Relaxed structures: Cr(110) on TiC(110) (rock salt structure)

The metal film is strained to fit the substrate, and the learned potential PET-MAD placed it. DFT then relaxed the substrate's upper half and the film's two nearest planes, with the rest of the film rigid.

The substrate's slab alone (18 C and 18 Ti atoms), relaxed in r2SCAN+rVV10:
36
Lattice="3.0553 4.3209 0 -6.1106 4.3209 0 0 0 26.3193" pbc="T T F"
C -3.056 2.162 5.5
C -0.001 2.162 5.5
C -3.056 6.483 5.5
Ti -6.11 4.321 5.62
Ti -3.055 4.321 5.62
Ti 0.001 4.321 5.62
Ti -1.528 2.16 6.975
Ti 1.527 2.16 6.975
C -4.583 4.321 6.951
C -1.527 4.321 6.951
C 1.528 4.321 6.951
Ti -1.528 6.481 6.975
Ti 0 0 8.559
C -3.055 2.16 8.559
C 0 2.16 8.559
Ti -3.055 4.321 8.559
Ti 0 4.321 8.559
C -3.055 6.481 8.559
Ti -1.527 2.16 10.003
Ti 1.528 2.16 10.003
C -4.583 4.321 10.026
C -1.527 4.321 10.025
C 1.528 4.321 10.026
Ti -1.527 6.481 10.003
Ti 0 0 11.626
C -3.055 2.16 11.639
C 0 2.16 11.639
Ti -3.055 4.321 11.626
Ti 0 4.321 11.626
C -3.055 6.481 11.639
Ti -1.527 2.16 12.959
Ti 1.528 2.161 12.959
Ti -1.527 6.481 12.959
C -4.583 4.321 13.075
C -1.527 4.321 13.075
C 1.528 4.321 13.075

The strained film alone (24 Cr atoms), relaxed in r2SCAN+rVV10:
24
Lattice="3.0553 4.3209 0 -6.1106 4.3209 0 0 0 26.3193" pbc="T T F"
Cr -1.18 1.028 15.469
Cr 0.347 3.188 15.469
Cr -2.199 3.909 15.469
Cr -4.745 4.629 15.469
Cr -0.671 6.069 15.469
Cr -3.217 6.789 15.469
Cr 0.856 1.748 17.522
Cr -1.69 2.468 17.522
Cr -4.236 3.189 17.522
Cr 2.384 3.909 17.522
Cr -0.162 4.629 17.522
Cr -2.708 5.349 17.522
Cr -1.181 1.028 19.584
Cr 0.347 3.189 19.584
Cr -2.199 3.909 19.584
Cr -4.745 4.629 19.584
Cr -0.671 6.069 19.584
Cr -3.218 6.789 19.584
Cr 0.856 1.748 21.667
Cr -1.69 2.469 21.667
Cr -4.236 3.189 21.667
Cr 2.384 3.909 21.667
Cr -0.162 4.629 21.667
Cr -2.708 5.349 21.667
